Relaxed structures: amorphous Zr45Sr33Al17La5 oxynitride with 38% N

A learned potential made each cell by melting and quenching, and DFT then relaxed it at 0 K.

A cell of the glass, with its volume free (Al7La2N21O34Sr14Zr19), relaxed in r2SCAN+rVV10:
97
Lattice="11.464 0 0 0 11.464 0 0 0 11.464" pbc="T T T"
N 8.934 0.004 0.339
Sr 3.136 6.198 0.412
O 5.903 1.326 0.501
Zr 10.103 1.692 0.451
N 3.137 1.764 0.51
O 6.187 4.356 0.623
N 10.411 5.115 0.681
N 3.639 9.859 0.724
Al 6.492 6.084 0.938
Zr 11.065 7.035 0.98
Zr 8.601 4.222 1.12
Zr 8.712 9.534 1.164
O 6.728 9.567 1.205
Zr 4.718 2.93 1.283
La 1.26 3.86 1.375
N 5.198 7.145 1.556
O 0.169 1.888 1.927
O 3.425 4.265 2.101
Zr 4.88 9.186 2.137
La 7.242 0.842 2.345
O 7.619 5.861 2.324
N 8.958 2.667 2.438
N 1.04 6.321 2.422
O 9.775 8.078 2.51
Sr 1.977 0.259 2.684
O 5.304 2.24 3.065
O 1.029 9.446 3.217
O 8.72 10.414 3.16
Al 8.744 6.843 3.417
N 5.41 10.566 3.649
Zr 10.585 2.383 3.744
Zr 5.637 6.791 3.71
Zr 1.908 7.67 3.669
O 3.923 8.011 3.779
O 0.654 3.822 3.922
Zr 10.657 9.987 3.904
Al 0.074 5.577 3.971
N 11.11 0.421 4.249
N 7.359 7.867 4.226
N 9.74 5.619 4.296
Sr 3.416 3.844 4.536
Zr 7.164 9.916 4.482
Sr 7.3 3.545 4.616
O 7.265 0.804 4.733
O 2.941 1.018 4.85
N 5.391 5.238 4.81
Zr 5 0.81 4.983
N 1.052 6.643 5.144
O 10.088 2.587 5.742
O 10.292 9.239 5.67
O 5.218 2.678 5.794
Sr 0.918 1.612 6.342
Sr 9.059 0.462 6.422
O 7.481 9.914 6.426
Sr 9.946 4.804 6.608
Al 5.811 5.231 6.623
O 7.503 4.665 6.746
Sr 8.163 7.577 6.676
Al 1.462 6.784 6.888
N 5.066 0.223 6.957
O 3.147 6.496 7.176
Al 11.207 9.319 7.175
O 5.931 6.885 7.26
Sr 2.859 10.645 7.302
O 1.273 8.482 7.446
O 0.117 11.028 7.473
Zr 4.771 2.361 7.75
O 0.865 5.353 7.813
N 4.793 4.424 7.965
Al 4.432 7.315 8.024
N 2.672 2.562 8.092
Zr 6.253 10.371 8.094
O 4.489 9.088 8.208
O 10.086 8.671 8.348
Zr 2.811 4.71 8.566
O 8.158 0.178 8.654
O 9.241 5.862 8.787
O 7.396 8.646 8.957
O 6.191 2.327 9.206
Sr 7.033 4.598 9.35
Sr 10.271 10.792 9.637
O 3.918 6.891 9.7
Zr 8.907 7.598 9.717
O 2.765 11.427 9.709
Sr 10.976 4.438 9.797
Sr 2.194 8.818 9.915
N 5.865 10.966 10.023
Zr 1.995 2.001 10.082
Zr 7.276 1.05 10.272
N 11.459 1.765 10.363
N 2.121 4.133 10.451
Sr 5.698 8.438 10.611
N 8.638 2.9 11.001
O 7.409 6.595 10.99
Zr 4.216 0.062 11.159
O 1.063 7.25 11.162
N 9.85 8.539 11.283

A cell of the glass, with its volume free (Al7La2N21O34Sr14Zr19), relaxed in r2SCAN+rVV10:
97
Lattice="11.5122 0 0 0 11.5122 0 0 0 11.5122" pbc="T T T"
Zr 7.91 2.652 0.063
Zr 11.028 0.704 0.237
O 4.476 1.305 0.245
Sr 8.637 6.478 0.41
Sr 11.041 4.195 0.487
Sr 8.447 10.157 0.685
O 2.001 4.834 0.881
Sr 3.257 10.721 0.877
O 6.015 9.88 0.962
O 8.276 4.264 1.2
O 7.235 1.32 1.377
O 0.497 2.134 1.51
La 0.614 7.346 1.451
Zr 4.826 7.229 1.656
O 10.09 11.475 1.827
N 10.075 8.627 1.883
O 5.083 5.24 1.95
Zr 5.238 1.869 2.187
Zr 3.096 4.769 2.504
N 2.965 6.942 2.502
N 10.584 5.941 2.564
O 7.288 7.28 2.561
N 3.268 2.554 2.688
Al 5.818 10.225 2.665
N 4.723 0.091 2.899
N 1.447 9.523 3.024
Zr 10.961 10.063 3.138
N 4.882 8.706 3.188
Sr 8.736 1.535 3.34
Sr 7.115 4.966 3.325
Zr 1.28 2.404 3.439
Zr 9.325 7.437 3.362
O 7.28 9.854 3.635
N 6.354 2.719 3.779
Al 6.496 8.224 3.929
N 1.621 4.407 4.01
Zr 2.996 8.443 4.028
O 10.714 2.898 4.16
Zr 10.976 4.928 4.281
O 10.551 0.043 4.503
Zr 3.509 0.434 4.559
N 10.241 8.72 4.728
N 1.681 1.272 5.138
N 9.311 5.886 5.108
O 3.269 10.14 5.314
N 6.441 7.203 5.373
Zr 5.516 3.015 5.555
N 4.436 4.81 5.611
O 0.452 6.064 5.718
Sr 8.516 10.508 5.768
O 8.625 1.429 5.861
Zr 2.381 5.151 5.874
N 3.109 7.317 5.95
Sr 0.822 10.45 5.932
Zr 10.555 1.695 6.033
N 4.428 1.376 6.125
Al 4.88 6.571 6.111
Zr 10.419 7.342 6.28
Al 6.945 8.066 6.933
O 6.643 9.753 7.043
O 1.797 3.511 7.055
O 6.585 3.492 7.228
Zr 2.815 1.747 7.305
La 8.556 4.841 7.263
O 8.651 7.817 7.301
O 10.766 0.145 7.354
N 10.295 3.253 7.417
O 0.365 8.447 7.353
Al 1.981 7.63 7.49
Sr 4.333 9.957 7.66
O 5.624 7.075 7.808
O 2.292 11.483 7.79
O 1.851 5.92 7.939
O 10.393 5.993 8.137
Zr 0.271 4.467 8.224
Sr 9.037 1.03 8.824
O 2.618 8.511 8.847
Zr 5.736 3.5 9.046
O 4.118 1.989 9.063
Sr 0.879 10.341 9.217
Sr 9.812 8.148 9.418
O 7.227 4.966 9.644
O 4.558 4.951 9.825
Zr 5.936 6.62 9.776
N 6.71 1.961 9.963
O 0.863 3.899 9.968
O 5.136 10.655 10.016
Al 5.189 0.915 10.199
Sr 2.534 6.201 10.253
N 7.286 8.121 10.396
O 10.186 10.732 10.437
Al 5.781 9.19 10.874
N 9.742 2.132 11.009
O 1.419 0.211 11.142
O 10.994 6.734 11.082
N 4.617 7.692 11.154
Sr 2.449 2.563 11.302

A cell of the glass, with its volume free (Al8La2N22O36Sr14Zr20), relaxed in r2SCAN+rVV10:
102
Lattice="11.5949 0 0 0 11.5949 0 0 0 11.5949" pbc="T T T"
O 8.022 0.304 0.314
O 5.652 5.468 0.341
O 2.675 0.657 0.588
Sr 10.295 2.001 0.562
O 3.22 4.07 0.655
N 0.006 11.363 0.793
O 8.753 5.688 0.876
O 3.014 6.939 1.012
Zr 7.356 4.059 1.163
O 7.101 9.118 1.293
O 9.942 8.923 1.397
Sr 3.352 9.918 1.447
Sr 0.998 4.351 1.515
N 5.837 2.615 1.595
Al 1.292 0.755 1.772
O 5.519 11.261 1.785
O 0.503 6.778 1.974
Al 10.726 10.409 2.07
Zr 7.23 1.042 2.223
Al 8.462 9.295 2.324
O 0.481 2.194 2.369
N 8.461 2.731 2.41
La 4.502 5.01 2.425
Al 2.109 7.161 2.553
Sr 9.936 6.561 2.807
O 9.032 10.96 2.755
O 6.856 5.142 3.027
O 2.23 11.589 3.08
N 2.729 8.616 3.614
O 11.525 10.111 3.586
N 2.66 5.905 3.833
Sr 4.082 1.332 3.944
O 8.272 8.451 3.867
Zr 6.802 3.288 4.052
N 6.641 1.093 4.223
Sr 10.399 2.293 4.259
Sr 5.994 9.871 4.299
O 4.791 3.577 4.396
N 11.202 4.883 4.521
Zr 1.766 10.199 4.499
Al 1.386 5.167 4.851
Al 3.418 7.377 4.851
Sr 7.165 6.41 5.12
O 5.164 7.717 5.104
Sr 9.752 10.141 5.227
N 7.787 3.304 5.743
N 3.261 11.285 5.885
O 9.305 0.676 6.222
N 0.358 1.475 6.218
Zr 7.312 1.352 6.27
N 0.649 10.027 6.3
Zr 10.75 5.063 6.533
O 6.76 10.839 6.519
N 1.526 4.667 6.601
O 8.889 5.764 6.644
N 3.051 7.207 6.628
Al 0.951 2.968 7.008
Zr 1.565 0.168 7.232
O 5.422 1.601 7.164
Sr 4.118 3.69 7.19
O 5.701 5.521 7.168
O 7.208 7.811 7.328
Zr 4.961 7.35 7.38
N 11.278 6.908 7.496
Zr 4.575 11.356 7.47
Zr 10.238 1.304 7.922
N 10.912 3.395 7.998
Zr 1.729 6.457 7.965
Zr 9.199 7.226 8.033
N 9.459 9.342 8.041
Zr 11.589 9.258 7.96
Zr 7.253 9.637 8.079
O 8.075 1.837 8.226
Sr 7.527 4.312 8.179
N 5.092 9.421 8.169
O 2.009 2.434 8.299
N 0.127 11.286 8.795
N 3.031 11.268 8.939
O 1.561 8.317 8.975
O 4.129 7.073 9.346
Zr 3.462 9.225 9.589
Zr 0.708 3.644 9.684
O 4.561 3.917 9.711
N 8.852 6.257 9.695
N 1.844 5.37 9.82
O 9.695 0.989 9.943
O 7.453 9.638 10.109
Zr 7.773 1.603 10.207
O 5.925 0.642 10.3
Zr 1.395 0.005 10.539
Zr 3.851 5.437 10.719
Sr 9.728 10.3 10.7
N 8.155 3.486 10.845
O 0.931 2.084 10.865
Al 9.327 5.005 10.92
O 4.744 9.385 11.144
O 1.979 9.695 11.067
O 10.97 4.382 11.162
La 4.285 2.135 11.339
Sr 7.079 7.292 11.282
Sr 0.848 7.419 11.276
Zr 6.293 10.576 11.58

A cell of the glass, with its volume free (Al7La2N21O34Sr14Zr19), relaxed in r2SCAN+rVV10:
97
Lattice="11.3988 0 0 0 11.3988 0 0 0 11.3988" pbc="T T T"
Zr 5.792 9.027 0.156
O 10.093 2.206 0.371
Sr 3.272 0.468 0.935
Al 5.312 3.197 0.874
Sr 0.621 3.968 0.857
Al 6.441 6.091 1.019
Zr 11.107 0.504 1.146
O 1.178 10.348 1.102
Sr 7.204 0.594 1.256
Sr 8.669 3.857 1.274
O 2.282 5.531 1.336
O 8.14 6.422 1.501
Al 1.83 7.198 1.535
O 5.444 7.436 1.519
O 1.199 1.781 1.663
O 5.861 4.636 1.866
O 9.333 11.224 1.937
O 4.947 1.917 2.017
Sr 9.133 8.713 2.212
O 6.147 9.874 2.156
N 0.364 7.848 2.567
O 3.029 7.913 2.661
O 10.963 4.776 3.061
Zr 1.422 9.672 3.128
Zr 4.793 8.752 3.241
Sr 3.708 5.436 3.266
N 3.328 10.566 3.272
N 8.91 2.509 3.496
N 0.078 11.149 3.675
Sr 7.414 5.59 3.848
Sr 5.647 0.621 3.951
Zr 9.494 0.565 3.97
Sr 1.965 1.548 3.968
Zr 11.152 6.661 4.083
O 9.18 7.173 4.106
Zr 10.426 3.555 4.53
N 5.316 6.941 4.649
O 8.008 10.827 4.559
O 1.831 6.026 5.003
Al 3.435 10.47 5.146
N 5.126 9.779 5.225
O 2.1 9.359 5.509
O 3.58 0.764 5.614
N 0.774 3.077 5.58
N 4.072 3.958 5.685
O 9.723 4.83 5.836
O 10.004 1.409 5.866
N 11.202 7.66 5.948
Al 5.195 8.195 6.019
O 6.269 1.538 6.065
O 7.011 5.041 6.128
Zr 5.179 5.552 6.399
Zr 1.741 7.401 6.445
Sr 11.23 10.122 6.376
La 8.896 7.251 6.548
Sr 8.053 2.933 6.586
Zr 2.136 4.272 6.574
La 7.14 10.647 6.733
Al 0.068 1.883 6.803
Zr 4.448 2.15 6.829
O 1.147 0.538 7.016
O 3.878 7.527 7.019
O 6.57 8.104 7.165
O 9.137 9.54 7.646
O 1.56 5.864 7.832
N 2.772 3.118 8.045
O 5.349 11.128 8.095
Sr 10.582 4.795 8.516
O 5.397 5.531 8.464
N 11.013 2.185 8.574
N 5.364 2.501 8.721
Sr 3.611 9.658 8.679
N 8.611 6.634 8.802
O 8.441 3.38 8.944
N 1.13 9.728 8.873
Zr 1.086 0.476 9.054
Zr 6.578 7.182 9.122
N 8.031 0.272 9.342
Zr 6.054 0.761 9.635
Al 3.594 2.545 9.576
Zr 6.643 3.942 9.636
Zr 9.125 9.813 9.646
N 2.893 0.863 9.906
Zr 9.535 1.704 9.859
Sr 3.311 5.989 10.125
O 4.814 8.048 10.052
N 10.755 11.285 10.47
N 7.476 8.733 10.555
N 6.809 5.751 10.705
Zr 9.019 6.689 10.846
Zr 0.625 9.206 10.773
N 10.164 8.424 10.944
O 4.033 3.568 11.016
O 10.23 5.113 10.955
N 6.766 2.596 11.225
O 5.358 10.974 11.169
O 1.976 7.785 11.271

A cell of the glass, with its volume free (Al7La2N21O34Sr14Zr19), relaxed in r2SCAN+rVV10:
97
Lattice="11.5261 0 0 0 11.5261 0 0 0 11.5261" pbc="T T T"
Zr 10.416 2.365 0.118
O 5.962 3.734 0.417
Al 4.387 4.522 0.675
O 0.22 7.177 0.682
Al 11.156 5.522 0.831
O 4.7 8.313 0.942
Sr 8.189 4.654 1.045
O 7.677 10.939 0.99
Sr 6.482 1.505 1.061
O 3.102 3.463 1.15
Zr 1.004 11.176 1.347
Zr 10.165 8.485 1.406
N 8.867 2.307 1.516
Sr 2.549 6.921 1.455
O 2.315 9.542 1.467
N 0.188 1.629 1.608
Zr 6.13 7.12 1.691
O 2.71 0.915 1.89
O 4.601 5.704 1.946
O 0.847 4.854 2.015
O 9.933 5.938 2.144
N 5.165 10.899 2.083
N 8.209 8.226 2.226
N 10.859 10.258 2.182
Zr 1.701 2.752 2.428
Zr 7.062 10.022 2.702
Al 4.166 0.685 2.933
Zr 3.974 9.383 2.866
O 7.115 5.701 3.011
La 9.926 1.161 3.155
O 5.399 1.89 3.281
N 5.764 8.499 3.516
Zr 11.182 5.345 3.71
Sr 5.252 4.219 3.764
O 3.031 7.589 3.789
O 11.115 3.351 3.938
Zr 8.532 6.881 3.853
O 8.11 11.021 4.038
O 3.371 11.042 4.091
O 10.555 7.466 4.195
N 2.515 2.339 4.375
Sr 10.333 9.911 4.933
Sr 7.093 1.49 5.083
O 9.564 5.242 5.123
O 1.201 5.474 5.053
Al 2.444 0.588 5.16
Al 2.569 6.626 5.183
O 0.763 0.031 5.365
O 7.657 7.132 5.637
La 5.372 7.494 5.629
N 3.823 5.359 5.802
N 9.702 1.397 5.904
Zr 2.198 3.633 5.937
Zr 10.232 3.327 5.975
N 6.836 3.999 5.95
O 2.218 7.702 6.51
Al 11.457 1.009 6.626
O 3.26 0.389 6.703
N 0.495 2.856 6.815
Sr 11.391 6.799 6.818
O 8.964 9.587 6.913
Zr 8.061 5.492 6.991
Zr 5.252 4.276 7.114
N 6.437 0.543 7.219
O 5.515 8.943 7.34
O 3.506 3.006 7.362
Zr 7.081 10.18 7.408
Sr 2.154 9.916 7.594
N 9.441 4.082 7.806
Zr 4.651 1.255 7.966
O 0.218 0.071 8.065
N 6.174 5.846 8.129
O 9.169 6.893 8.135
O 11.463 8.697 8.268
Sr 8.153 1.956 8.397
Sr 3.056 6.477 8.526
O 0.922 5.501 8.619
Zr 9.528 8.704 8.701
N 5.75 3.031 8.85
Zr 11.134 4.119 9.125
N 7.619 9.868 9.349
O 3.2 8.659 9.606
Al 0.023 0.67 9.679
O 4.036 0.66 9.711
Sr 5.746 8.022 9.737
N 0.43 2.445 9.952
Zr 5.95 4.729 10.018
Sr 2.84 2.806 10.177
N 9.744 0.821 10.285
Sr 0.905 8.658 10.434
N 4.059 5.173 10.49
O 0.984 11.126 10.844
N 9.912 9.007 10.925
Zr 8.735 10.68 10.901
N 10.365 4.464 11.123
Sr 3.863 10.406 11.241
O 6.762 6.41 11.398

A cell of the glass, with its volume free (Al7La2N21O34Sr14Zr19), relaxed in r2SCAN+rVV10:
97
Lattice="11.4448 0 0 0 11.4448 0 0 0 11.4448" pbc="T T T"
O 0.495 8.654 0.015
O 3.319 9.818 0.427
O 6.378 7.41 0.484
N 8.256 5.056 0.56
Al 7.466 8.786 0.572
O 4.077 5.73 0.765
Al 10.618 9.516 0.797
N 9.209 8.325 0.923
Zr 5.999 5.289 1.007
Al 1.104 7.216 0.967
N 10.314 2.751 1.058
Zr 8.298 2.934 1.074
Sr 3.25 2.575 1.483
N 6.055 3.227 1.627
N 11.265 6.038 1.555
Zr 6.283 0.321 1.845
Zr 9.3 6.397 1.754
O 6.793 9.814 1.846
Sr 4.365 7.865 1.891
Zr 10.657 0.931 2.04
N 8.26 0.978 2.119
O 1.187 1.366 2.127
O 11.046 10.207 2.327
O 4.34 0.52 2.373
O 1.98 7.834 2.364
Sr 2.074 10.528 2.586
N 6.035 5.881 3.136
Sr 8.884 9.501 3.318
O 8.827 7.067 3.595
Zr 5.787 3.884 3.757
N 3.887 3.095 3.928
O 8.044 3.519 3.911
Al 4.282 1.275 4.025
Sr 0.66 6.641 4.035
N 10.435 1.059 4.087
Zr 8.331 1.463 4.198
Al 7.137 6.874 4.289
Sr 1.181 2.354 4.412
N 6.128 0.92 4.487
N 2.796 0.452 4.654
O 6.629 8.578 4.741
N 8.463 10.795 5.341
Zr 6.426 10.538 5.523
Zr 8.788 4.251 5.734
O 2.135 6.165 5.728
O 5.851 3.986 5.897
O 10.706 4.654 5.919
N 7.651 6.113 5.885
Zr 10.127 0.244 6.099
N 0.606 10.457 6.107
N 9.017 2.102 6.181
Sr 3.41 4.161 6.411
Zr 2.429 11.422 6.459
O 4.159 10.171 6.589
Sr 3.664 7.701 6.738
O 1.722 1.843 7.126
La 6.472 2.055 7.116
Sr 8.174 8.341 7.051
Zr 6.511 5.446 7.398
N 6.593 11.12 7.538
Sr 0.573 6.089 7.577
N 7.868 3.927 7.84
O 10.404 8.044 7.836
Sr 10.766 3.024 7.924
O 5.823 8.41 7.934
Zr 0.278 9.559 7.877
O 4.57 5.797 7.997
Al 5.192 10.077 8.052
O 4.419 2.456 8.227
O 1.822 8.14 8.27
N 10.307 11.322 8.328
N 2.066 4.478 8.685
N 7.702 6.503 8.948
Zr 2.533 2.532 9.122
O 4.175 10.163 9.441
N 1.368 10.483 9.434
O 10.23 4.912 9.606
Zr 8.177 4.639 9.799
Zr 6.123 7.517 9.782
Sr 8.011 11.413 9.802
O 0.542 2.231 9.852
Zr 11.419 0.314 9.972
Zr 3.458 5.505 10.005
Sr 9.867 7.381 10.029
O 4.081 7.541 10.046
Zr 2.413 8.798 10.186
O 5.856 5.03 10.289
O 7.394 9.141 10.282
O 7.893 2.549 10.537
Sr 5.417 2.565 10.509
O 3.316 1.18 10.701
O 3.127 3.672 10.848
O 1.799 6.603 10.873
Al 4.12 11.105 10.923
O 5.816 0.223 11.322
La 0.259 4.18 11.334
O 10.193 11.052 11.442
